Relaxed structures from a DFT study of these cases:
- an O vacancy with added N near the interface of amorphous Al2O3 on amorphous InGaZnO4
- an O vacancy near the interface of amorphous Al2O3 on amorphous InGaZnO4

They can include metastable forms and reference structures, such as a clean host or a free molecule. Learned potentials proposed many of the starting structures, and made any amorphous part.

A periodic cell (Al52Ga20In20NO157Zn20, charge +1), relaxed in r2SCAN:
270
Lattice="11 0 0 0 11 0 0 0 25.6374" pbc="T T T"
O 7.565 9.487 0.215
O 0.273 9.925 0.236
Ga 8.297 3.765 0.299
In 2.57 3.961 0.489
Zn 6.948 0.261 0.673
Zn 3.538 0.555 0.678
O 5.699 7.197 0.654
In 9.405 9.099 1.034
Ga 5.688 5.31 1.06
O 8.972 5.341 1.08
In 3.574 7.524 1.07
O 1.389 7.732 1.137
O 5.832 3.238 1.16
In 10.95 6.154 1.172
O 3.835 5.395 1.321
O 3.073 2.217 1.642
O 9.082 2.675 1.592
Zn 10.986 2.908 1.625
O 3.335 9.83 1.593
O 0.409 0.984 1.73
Zn 1.459 9.658 1.834
O 0.928 4.478 2.19
O 5.822 0.297 2.351
O 8.78 10.628 2.429
O 9.638 7.566 2.527
Ga 5.782 2.132 2.556
O 6.392 5.572 2.846
Zn 8.442 5.84 2.926
Ga 10.353 0.324 3.06
O 4.288 7.719 3.079
Ga 2.833 2.045 3.437
Zn 8.847 2.908 3.486
O 0.388 9.755 3.489
In 4.26 9.899 3.483
O 1.03 6.731 3.711
O 7.151 2.123 3.801
O 4.587 2.707 3.876
Zn 4.966 4.721 3.931
Ga 1.325 4.89 3.976
Ga 10.723 8.01 3.965
In 7.357 10.94 4.087
O 2.909 0.388 4.17
O 9.36 4.577 4.237
Zn 2.854 7.143 4.249
In 6.026 7.346 4.257
O 1.644 3.026 4.396
O 10.107 1.502 4.457
O 6.006 9.414 4.479
O 3.196 5.217 4.557
O 7.93 6.932 4.949
Zn 1.593 10.217 5.019
O 2.94 8.854 5.112
O 8.761 10.066 5.41
Ga 5.731 2.458 5.465
O 6.158 4.274 5.496
Zn 0.144 2.987 5.688
O 10.664 8.168 5.774
O 6.633 0.946 5.925
O 0.853 4.931 5.91
In 8.255 5.034 5.911
O 5.067 6.851 6.099
In 9.771 0.553 6.394
In 2.81 4.081 6.374
In 8.657 8.257 6.543
O 4.167 2.362 6.576
Zn 0.279 6.56 6.723
O 0.825 10.789 6.72
In 3.882 8.314 6.902
Zn 2.755 0.966 7.077
O 9.784 2.612 7.052
O 1.53 2.571 7.231
Zn 5.641 5.411 7.325
O 9.378 6.328 7.343
O 4.151 10.426 7.261
O 1.753 7.699 7.593
In 6.36 10.825 7.605
O 7.422 4.432 7.739
O 7.059 8.829 7.769
Ga 0.825 9.308 7.854
O 4.006 4.535 8.039
O 8.458 0.428 8.065
In 8.091 2.561 8.42
Ga 4.444 2.731 8.53
O 6.101 1.885 8.635
O 10.149 9.068 8.626
In 0.26 3.051 8.835
Zn 8.461 5.581 8.964
O 4.209 8.35 9.013
O 3.358 1.195 9.106
O 5.986 6.145 9.218
Ga 3.898 10.25 9.163
O 1.974 9.806 9.305
O 9.41 3.867 9.597
Zn 2.296 7.672 9.556
In 6.335 8.187 9.642
O 5.726 10.388 9.737
O 10.983 1.199 9.771
In 9.409 10.894 9.846
Zn 1.717 0.517 10.162
O 1.623 3.92 10.154
O 8.345 7.087 10.204
Ga 10.006 7.927 10.171
Ga 4.77 5.317 10.298
O 4.585 3.457 10.358
O 0.549 6.998 10.391
Zn 6.161 1.202 10.514
O 8.117 1.469 10.54
O 3.263 6.44 10.726
Ga 2.97 3.046 11.192
O 9.671 9.414 11.264
In 8.993 3.023 11.55
In 1.415 5.483 11.603
O 2.327 1.424 11.731
O 3.372 9.385 11.829
O 5.919 8.513 11.937
O 5.489 5.923 11.994
Zn 7.597 6.401 12.009
Ga 4.298 7.516 11.968
O 5.334 1.179 12.215
O 10.805 3.152 12.411
Zn 4.995 10.314 12.42
O 8.196 4.651 12.456
O 2.897 4.259 12.561
Ga 0.86 1.635 12.79
Ga 9.965 9.238 13.107
O 8.361 7.802 13.183
N 10.98 0.063 13.336
Ga 2.264 9.056 13.287
Zn 4.498 4.825 13.416
O 3.272 7.331 13.45
O 0.553 8.214 13.36
O 0.427 5.503 13.465
Ga 6.121 1.899 13.677
O 8.016 2.071 13.667
Ga 6.797 8.473 13.798
O 6.004 3.711 13.933
O 1.321 10.668 13.957
Al 0.04 3.92 14.148
Al 7.806 4.05 14.076
O 6.244 10.198 14.088
O 1.082 2.5 14.359
Al 0.589 6.87 14.534
O 9.236 9.746 14.727
In 9.446 0.876 14.916
O 9.42 3.831 14.923
O 3.07 9.248 15.03
O 7.446 5.555 15.057
O 5.768 7.619 15.233
O 4.164 5.679 15.294
Al 3.637 7.492 15.272
O 5.384 1.433 15.362
O 1.966 6.71 15.582
O 10.226 7.133 15.592
Al 1.913 10.38 15.738
Al 6.195 10.9 15.713
O 3.111 3.384 15.848
Al 5.829 5.707 15.871
O 0.691 4.267 16.018
Al 8.676 6.399 16.037
Al 1.453 2.516 16.095
Al 2.478 5.031 16.05
Al 9.81 8.838 16.121
O 7.824 0.299 16.274
O 2.246 0.969 16.308
Al 4.628 2.719 16.401
O 0.41 9.629 16.4
O 10.553 1.867 16.509
O 8.215 8.091 16.491
Al 9.765 3.531 16.72
O 5.752 4.071 16.749
O 5.525 9.715 16.817
Al 6.519 8.177 16.967
O 8.895 5.115 17.244
O 3.893 7.65 17.243
O 8.059 2.787 17.287
O 6.556 6.35 17.435
Al 7.245 4.302 17.661
O 2.693 10.11 17.651
Al 7.884 1.133 17.824
O 2.491 5.219 17.822
Al 4.17 9.278 17.85
O 4.303 1.889 17.915
Al 2.63 1.037 18.147
O 1.551 2.581 18.056
Al 0.947 9.557 18.12
Al 2.717 6.863 18.344
O 10.323 3.499 18.511
Al 1.151 4.304 18.647
O 1.349 7.921 18.572
O 10.167 9.073 18.597
O 6.47 0.506 18.67
Al 10.891 1.777 18.651
O 6.73 8.48 18.744
O 0.877 0.198 18.828
O 9.325 0.8 18.778
O 0.099 5.733 18.905
Al 9.441 5.028 19.242
Al 7.187 6.768 19.181
Al 10.669 7.415 19.309
O 7.449 4.713 19.368
O 8.922 6.809 19.379
Al 5.101 1.487 19.481
O 4.526 9.324 19.629
Al 9.456 10.289 19.683
Al 6.363 9.948 19.813
O 3.325 0.859 19.88
O 3.459 6.725 19.941
O 1.883 4.24 20.34
O 0.454 1.914 20.448
O 5.938 6.373 20.384
O 5.967 2.78 20.46
O 7.972 10.175 20.535
Al 0.966 0.197 20.729
Al 6.138 4.604 20.804
Al 4.836 7.75 20.751
O 2.044 9.746 20.846
O 5.541 0.33 20.893
O 9.771 4.681 20.965
O 0.091 7.464 21.029
Al 3.741 10.447 20.961
Al 2.948 5.47 21.067
O 10.435 10.371 21.096
Al 1.302 2.999 21.479
O 6.185 8.772 21.468
O 4.371 4.564 21.641
Al 6.583 1.639 21.825
Al 0.057 5.767 21.836
Al 1.649 8.168 21.785
O 3.603 8.251 22.005
O 1.83 6.282 22.162
Al 7.574 9.605 22.159
O 8.249 2.328 22.251
O 7.176 4.842 22.311
Al 8.85 4.176 22.397
O 0.991 0.47 22.541
O 2.695 2.444 22.491
O 0.468 3.989 22.646
O 3.85 10.92 22.77
Al 4.136 3.362 22.919
Al 10.598 10.242 22.883
O 6.972 0.096 23.02
O 9.053 9.076 23.002
O 5.599 2.387 23.132
O 9.787 5.928 23.112
Al 2.462 0.854 23.311
O 0.76 8.861 23.281
O 5.016 6.441 23.602
Al 4.138 7.912 23.633
Al 6.572 5.765 23.706
Al 9.278 7.458 23.768
Al 5.333 10.83 23.753
Al 8.694 1.718 23.873
O 9.99 0.533 24.193
O 9.31 3.536 24.195
O 7.573 7.17 24.187
Al 0.093 3.956 24.331
O 5.351 9.124 24.251
O 4.053 3.483 24.684
O 2.822 8.053 24.765
O 2.14 0.546 24.972
Al 5.704 2.644 25.019
Al 1.041 8.402 25.016
O 6.696 4.619 25.095
O 5.188 0.814 25.239
O 7.494 1.958 25.181
O 0.991 5.165 25.222
O 10.266 7.67 25.233
Al 6.553 8.227 25.197
O 0.581 2.593 25.338
Al 0.435 0.759 25.498

A periodic cell (Al52Ga20In20NO157Zn20, charge +2, net moment 1 μB), relaxed in r2SCAN:
270
Lattice="11 0 0 0 11 0 0 0 25.6374" pbc="T T T"
O 7.585 9.498 0.239
Ga 8.31 3.764 0.305
O 0.294 9.941 0.253
In 2.591 3.975 0.481
O 5.72 7.192 0.649
Zn 6.977 0.272 0.72
Zn 3.57 0.569 0.705
Ga 5.706 5.311 1.065
O 8.989 5.342 1.078
In 3.601 7.536 1.073
In 9.425 9.124 1.051
O 5.871 3.257 1.175
In 10.96 6.178 1.171
O 1.416 7.745 1.15
O 3.854 5.402 1.336
O 3.088 2.241 1.647
O 9.088 2.682 1.615
Zn 10.988 2.928 1.631
O 3.338 9.848 1.615
O 0.414 1.006 1.753
Zn 1.465 9.67 1.856
O 0.92 4.503 2.184
O 5.813 0.316 2.38
O 9.604 7.583 2.541
O 8.758 10.653 2.457
Ga 5.769 2.153 2.57
O 6.402 5.592 2.865
Zn 8.444 5.843 2.909
Ga 10.33 0.366 3.069
O 4.299 7.742 3.081
Ga 2.813 2.078 3.436
Zn 8.812 2.932 3.491
O 0.347 9.777 3.485
In 4.255 9.932 3.5
O 0.991 6.771 3.706
O 7.125 2.149 3.832
O 4.566 2.749 3.87
Zn 4.948 4.754 3.929
Ga 1.299 4.931 3.951
Ga 10.681 8.039 3.979
In 7.336 10.963 4.123
O 2.89 0.425 4.184
Zn 2.821 7.186 4.196
O 9.328 4.596 4.258
In 6.029 7.368 4.257
O 1.623 3.064 4.395
O 10.078 1.526 4.485
O 3.169 5.268 4.528
O 5.989 9.43 4.513
O 7.913 6.971 5.012
Zn 1.552 10.256 4.992
O 2.899 8.888 5.079
Ga 5.676 2.475 5.468
O 6.112 4.291 5.536
O 8.712 10.121 5.505
Zn 0.049 3.049 5.633
O 10.628 8.21 5.791
O 6.551 0.951 5.93
O 0.79 4.966 5.869
In 8.22 5.06 5.928
O 5.068 6.887 6.107
In 2.737 4.113 6.301
In 9.707 0.629 6.457
O 4.046 2.384 6.505
In 8.623 8.29 6.591
Zn 0.241 6.583 6.702
O 0.789 10.826 6.707
In 3.853 8.344 6.851
Zn 2.654 0.979 7.013
O 9.676 2.697 7.036
O 1.454 2.625 7.206
O 4.078 10.452 7.247
Zn 5.574 5.435 7.332
O 9.366 6.35 7.381
O 1.731 7.717 7.55
In 6.276 10.887 7.65
O 7.384 4.503 7.773
Ga 0.793 9.318 7.802
O 7.065 8.919 7.878
O 3.893 4.579 8
O 8.352 0.536 8.154
In 7.95 2.627 8.434
Ga 4.276 2.771 8.427
O 5.933 1.948 8.516
O 10.11 9.041 8.591
In 0.18 3.048 8.773
Zn 8.452 5.592 8.99
O 4.169 8.361 8.973
O 3.235 1.235 9.08
Ga 3.786 10.257 9.128
O 5.937 6.145 9.24
O 1.906 9.795 9.299
Zn 2.301 7.646 9.488
O 10.887 1.13 9.561
O 9.386 3.823 9.654
In 6.25 8.198 9.654
O 5.546 10.477 9.793
In 9.368 10.752 9.822
Zn 1.587 0.539 10.111
Ga 10.05 7.856 10.108
O 8.364 7.074 10.247
O 4.434 3.42 10.318
Ga 4.758 5.277 10.333
O 0.578 6.911 10.297
O 1.315 3.804 10.399
Zn 5.596 1.387 10.461
O 7.462 1.968 10.605
O 3.272 6.443 10.703
N 8.457 1.196 11.124
Ga 2.835 3.015 11.238
O 9.961 9.324 11.277
In 9.363 3.053 11.637
In 1.47 5.566 11.641
O 2.235 1.353 11.709
O 5.9 8.524 11.918
O 3.347 9.321 11.875
O 5.518 5.927 11.979
Zn 7.572 6.273 11.969
Ga 4.27 7.532 11.957
O 5.09 1.232 12.308
Zn 4.966 10.335 12.398
O 2.937 4.309 12.514
O 8.349 4.598 12.479
Ga 9.831 8.821 13.029
O 10.524 2.162 13.126
Ga 1.248 1.292 13.228
O 8.289 7.752 13.175
O 0.56 8.032 13.324
Ga 2.235 9.007 13.333
O 0.354 5.266 13.431
Zn 4.455 4.927 13.454
O 3.292 7.223 13.453
Ga 5.951 2.011 13.695
O 7.804 2.14 13.807
Ga 6.694 8.444 13.766
O 5.954 3.828 13.941
O 1.407 10.647 13.954
Al 7.811 4.035 14.088
O 6.25 10.195 14.064
Al 0.102 3.713 14.3
O 1.532 2.647 14.355
O 9.582 9.961 14.446
Al 0.562 6.672 14.512
In 9.276 1.08 14.836
O 9.429 3.802 14.95
O 7.488 5.567 15.038
O 3.059 9.135 15.067
O 5.767 7.605 15.208
Al 3.634 7.431 15.302
O 5.381 1.451 15.415
O 4.194 5.659 15.376
O 1.95 6.605 15.546
O 10.187 7.141 15.487
Al 1.948 10.344 15.733
Al 6.199 10.907 15.687
Al 5.888 5.691 15.875
Al 9.874 8.924 15.897
O 3.189 3.386 16.029
O 0.712 4.213 16.064
Al 2.531 5.006 16.123
Al 8.644 6.441 16.091
O 7.863 0.219 16.247
Al 1.559 2.49 16.164
O 2.303 0.924 16.331
O 10.622 1.869 16.307
O 8.259 8.25 16.32
O 0.432 9.61 16.418
Al 4.697 2.713 16.517
Al 9.832 3.508 16.73
O 5.831 4.08 16.809
O 5.528 9.718 16.794
Al 6.595 8.247 16.932
O 8.946 5.088 17.237
O 8.133 2.709 17.262
O 3.913 7.61 17.264
O 6.724 6.429 17.356
Al 7.349 4.216 17.677
O 2.716 10.07 17.683
Al 7.941 1.058 17.817
O 2.507 5.213 17.879
Al 4.201 9.245 17.859
O 4.335 1.848 17.989
O 1.569 2.537 18.096
Al 2.662 0.972 18.2
Al 0.956 9.529 18.15
Al 2.756 6.851 18.4
O 10.351 3.45 18.523
O 1.377 7.886 18.58
O 6.521 0.481 18.678
Al 1.187 4.28 18.698
O 6.819 8.509 18.71
O 10.237 9.062 18.711
O 9.393 0.772 18.769
Al 10.946 1.76 18.779
O 0.926 0.184 18.869
O 0.125 5.696 18.936
Al 7.238 6.79 19.153
Al 9.473 5.008 19.273
Al 10.711 7.395 19.337
O 7.507 4.674 19.362
O 8.963 6.79 19.364
Al 5.138 1.441 19.535
O 4.586 9.284 19.633
Al 9.506 10.282 19.734
Al 6.415 9.931 19.827
O 3.352 0.796 19.938
O 3.496 6.716 19.991
O 5.98 6.353 20.324
O 1.924 4.223 20.38
O 0.499 1.9 20.515
O 6.008 2.754 20.48
O 8.013 10.191 20.564
Al 1.027 0.172 20.777
Al 6.181 4.587 20.797
Al 4.893 7.724 20.772
O 5.592 0.292 20.919
O 2.058 9.698 20.86
O 9.805 4.665 20.993
Al 3.771 10.361 21.013
Al 2.99 5.455 21.106
O 0.122 7.428 21.059
O 10.467 10.403 21.15
Al 1.353 2.991 21.533
O 6.262 8.729 21.462
O 4.423 4.55 21.648
Al 6.627 1.619 21.846
Al 1.669 8.15 21.811
Al 0.097 5.75 21.873
O 3.669 8.308 22.007
O 1.884 6.285 22.198
Al 7.617 9.6 22.182
O 8.283 2.324 22.267
O 7.205 4.848 22.308
Al 8.869 4.165 22.417
O 2.744 2.439 22.526
O 1.056 0.447 22.581
O 0.517 3.997 22.676
O 3.897 10.914 22.805
Al 4.188 3.356 22.934
Al 10.635 10.245 22.924
O 7.019 0.092 23.048
O 9.092 9.074 23.03
O 9.825 5.917 23.146
O 5.639 2.368 23.152
Al 2.517 0.851 23.35
O 0.786 8.849 23.303
O 5.047 6.46 23.56
Al 4.178 7.936 23.642
Al 6.597 5.773 23.704
Al 9.312 7.454 23.789
Al 5.38 10.843 23.787
Al 8.72 1.712 23.891
O 10.027 0.543 24.215
O 9.333 3.535 24.208
O 7.604 7.17 24.202
O 5.396 9.132 24.267
Al 0.109 3.978 24.353
O 4.096 3.496 24.695
O 2.859 8.067 24.773
O 2.171 0.563 25.008
Al 5.74 2.652 25.035
Al 1.073 8.411 25.036
O 6.712 4.62 25.09
O 7.525 1.962 25.202
O 1.017 5.189 25.23
Al 6.591 8.23 25.213
O 5.223 0.824 25.273
O 10.289 7.682 25.259
O 0.606 2.614 25.358
Al 0.464 0.778 25.519

A periodic cell (Al52Ga20In20NO157Zn20, charge +3), relaxed in r2SCAN:
270
Lattice="11 0 0 0 11 0 0 0 25.6374" pbc="T T T"
O 7.558 9.48 0.242
O 0.277 9.93 0.238
Ga 8.281 3.712 0.315
In 2.569 3.954 0.517
Zn 6.912 0.259 0.606
O 5.672 7.205 0.644
Zn 3.537 0.557 0.673
Ga 5.698 5.32 1.042
O 8.999 5.298 1.021
In 9.416 9.082 1.009
In 10.963 6.143 1.14
In 3.572 7.516 1.092
O 1.397 7.729 1.15
O 5.898 3.226 1.192
O 3.852 5.374 1.387
Zn 10.945 2.932 1.649
O 3.32 9.869 1.646
O 0.431 1.007 1.739
O 3.139 2.21 1.681
O 9.04 2.651 1.668
Zn 1.449 9.649 1.829
O 0.933 4.494 2.193
O 5.845 0.278 2.33
O 9.654 7.536 2.5
O 8.846 10.565 2.462
Ga 5.759 2.107 2.574
O 6.419 5.63 2.812
Zn 8.444 5.807 2.832
Ga 10.395 0.339 3.062
O 4.295 7.754 3.106
Ga 2.866 2.06 3.47
O 0.403 9.758 3.498
In 4.213 9.934 3.53
Zn 8.804 2.864 3.566
Zn 4.95 4.764 3.845
O 1.051 6.743 3.765
O 7.098 2.003 3.911
O 4.617 2.737 3.914
Ga 10.722 8.002 3.942
Ga 1.348 4.903 3.986
In 7.391 10.856 3.966
O 9.325 4.589 4.19
In 6.039 7.397 4.249
O 2.941 0.462 4.35
Zn 2.87 7.163 4.289
O 1.64 3.045 4.359
O 10.094 1.475 4.48
O 3.216 5.232 4.588
O 5.955 9.503 4.565
O 7.943 7.065 4.944
O 2.917 8.896 5.126
Zn 1.544 10.243 5.051
O 6.199 4.419 5.4
Ga 5.863 2.596 5.478
O 8.525 10.174 5.6
Zn 0.229 2.949 5.669
O 10.628 8.224 5.748
In 8.268 5.17 5.84
O 0.892 4.937 5.947
O 5.077 6.921 6.095
In 9.73 0.576 6.447
O 7.013 1.5 6.419
In 2.876 4.154 6.437
O 4.334 2.472 6.643
In 8.664 8.291 6.585
Zn 0.299 6.603 6.684
O 0.74 10.802 6.727
Zn 2.949 1.036 6.947
In 3.913 8.395 6.881
O 9.896 2.626 7.044
O 1.645 2.559 7.202
O 4.297 10.505 7.223
Zn 5.658 5.504 7.301
O 9.405 6.372 7.343
O 1.756 7.736 7.58
In 6.492 10.883 7.633
O 7.413 4.56 7.659
O 7.093 8.877 7.827
Ga 0.835 9.34 7.858
In 8.011 2.628 8.095
O 4.082 4.602 8.127
O 8.539 0.51 8.298
Ga 4.524 2.76 8.627
O 10.177 9.065 8.671
In 0.29 3.036 8.755
Zn 8.427 5.638 8.94
O 6.21 2.019 8.967
O 4.191 8.388 8.983
O 3.396 1.228 9.076
Ga 3.914 10.309 9.119
O 6.047 6.199 9.256
O 1.998 9.881 9.267
O 9.352 3.812 9.478
Zn 2.328 7.657 9.527
In 6.303 8.249 9.66
O 5.72 10.402 9.727
O 10.928 1.294 9.918
In 9.494 10.809 9.975
Zn 1.712 0.606 10.08
O 1.559 3.947 10.164
Ga 4.755 5.327 10.22
O 8.413 7.104 10.24
Ga 10.103 7.878 10.168
O 4.51 3.501 10.435
O 0.626 6.939 10.39
Zn 6.176 1.121 10.645
O 3.281 6.418 10.717
Ga 2.886 3.079 11.21
O 7.962 0.505 11.334
O 10.021 9.34 11.349
In 9.372 3.167 11.427
O 2.392 1.388 11.709
In 1.436 5.5 11.701
O 3.348 9.303 11.815
Zn 7.541 6.367 11.917
O 5.511 5.895 11.991
Ga 4.266 7.489 11.972
O 5.884 8.498 11.96
O 5.183 1.18 12.261
N 8.744 1.277 12.252
O 8.394 4.696 12.427
O 0.124 3.032 12.463
Zn 4.884 10.306 12.463
O 2.852 4.208 12.669
Ga 1.127 1.385 12.989
Ga 9.798 8.884 13.103
O 8.271 7.793 13.203
Ga 2.19 9.009 13.246
Zn 4.542 4.788 13.37
O 3.199 7.25 13.421
O 0.5 8.112 13.422
O 7.995 1.439 13.504
O 0.277 5.415 13.507
Ga 6.082 1.855 13.656
O 1.395 10.7 13.75
O 6.175 3.664 13.826
Ga 6.666 8.459 13.787
Al 7.836 4.277 14.026
O 6.157 10.182 14.12
Al 10.973 3.768 14.151
O 0.52 2.032 14.571
Al 0.504 6.771 14.598
O 9.547 9.939 14.578
O 9.268 3.528 14.869
O 7.448 5.675 15.014
O 2.995 9.167 15.015
In 9.452 0.978 15.066
O 4.153 5.617 15.248
O 5.69 7.611 15.22
Al 3.57 7.442 15.252
O 5.42 1.476 15.375
Al 1.861 10.407 15.542
O 1.925 6.613 15.574
O 10.149 7.169 15.644
Al 6.172 10.907 15.734
O 3.039 3.289 15.756
O 0.643 4.147 15.883
Al 5.808 5.762 15.853
Al 2.462 4.952 16.002
Al 9.834 8.933 16.066
Al 1.362 2.427 16.181
Al 8.556 6.515 16.171
O 7.826 0.267 16.295
O 2.228 0.915 16.293
O 8.162 8.3 16.346
Al 4.59 2.73 16.411
O 0.434 9.678 16.365
O 10.474 1.825 16.729
O 5.727 4.118 16.722
Al 9.675 3.473 16.782
O 5.472 9.727 16.816
Al 6.505 8.255 16.956
O 8.864 5.065 17.165
O 3.884 7.602 17.23
O 7.996 2.743 17.334
O 6.699 6.415 17.34
Al 7.217 4.273 17.667
O 2.714 10.123 17.736
O 2.463 5.155 17.774
Al 7.851 1.086 17.88
O 4.278 1.908 17.918
Al 4.144 9.236 17.87
O 1.535 2.564 18.057
Al 0.978 9.573 18.087
Al 2.619 0.988 18.164
Al 2.691 6.809 18.32
O 10.295 3.507 18.543
O 1.346 7.909 18.503
O 10.178 9.081 18.558
O 6.417 0.471 18.667
Al 10.84 1.758 18.694
Al 1.152 4.273 18.692
O 6.722 8.482 18.727
O 0.854 0.198 18.836
O 9.274 0.785 18.853
O 0.113 5.72 18.889
Al 9.447 5.034 19.249
Al 7.19 6.778 19.178
O 7.438 4.747 19.345
O 8.935 6.816 19.267
Al 10.695 7.419 19.263
Al 5.077 1.485 19.494
O 4.524 9.297 19.648
Al 9.454 10.247 19.696
Al 6.342 9.932 19.837
O 3.32 0.863 19.895
O 3.428 6.698 19.925
O 5.918 6.373 20.349
O 5.966 2.786 20.447
O 1.884 4.218 20.357
O 0.438 1.91 20.46
O 7.963 10.122 20.535
Al 0.952 0.185 20.735
Al 6.119 4.609 20.812
Al 4.812 7.738 20.758
O 2.035 9.737 20.841
O 5.539 0.331 20.905
O 9.746 4.717 20.965
O 0.085 7.462 20.994
Al 3.726 10.438 20.964
Al 2.933 5.464 21.082
O 10.429 10.35 21.108
Al 1.29 2.982 21.504
O 6.17 8.753 21.481
O 4.365 4.568 21.654
Al 6.58 1.649 21.827
Al 0.041 5.777 21.837
Al 1.635 8.164 21.779
O 3.582 8.228 22.009
O 8.246 2.337 22.244
O 1.805 6.276 22.165
Al 7.564 9.593 22.172
O 7.171 4.854 22.305
Al 8.849 4.182 22.407
O 0.987 0.468 22.543
O 2.686 2.453 22.52
O 0.43 3.979 22.643
O 3.837 10.912 22.769
Al 4.127 3.373 22.942
Al 10.593 10.236 22.894
O 6.975 0.1 23.021
O 9.044 9.072 23.02
O 5.594 2.397 23.135
O 9.781 5.927 23.121
Al 2.456 0.852 23.316
O 0.758 8.854 23.28
O 5.013 6.445 23.604
Al 4.136 7.918 23.639
Al 6.567 5.764 23.708
Al 5.327 10.838 23.736
Al 9.271 7.452 23.778
Al 8.7 1.718 23.86
O 9.991 0.533 24.201
O 9.303 3.528 24.203
O 7.571 7.162 24.21
O 5.355 9.134 24.245
Al 0.086 3.96 24.338
O 4.057 3.49 24.713
O 2.834 8.071 24.788
O 2.136 0.564 24.98
Al 5.711 2.662 25.024
Al 1.052 8.405 25.012
O 6.673 4.603 25.09
O 5.182 0.823 25.229
O 7.501 1.954 25.176
O 1.02 5.163 25.209
O 10.281 7.664 25.23
Al 6.545 8.232 25.198
O 0.563 2.608 25.369
Al 0.432 0.773 25.506
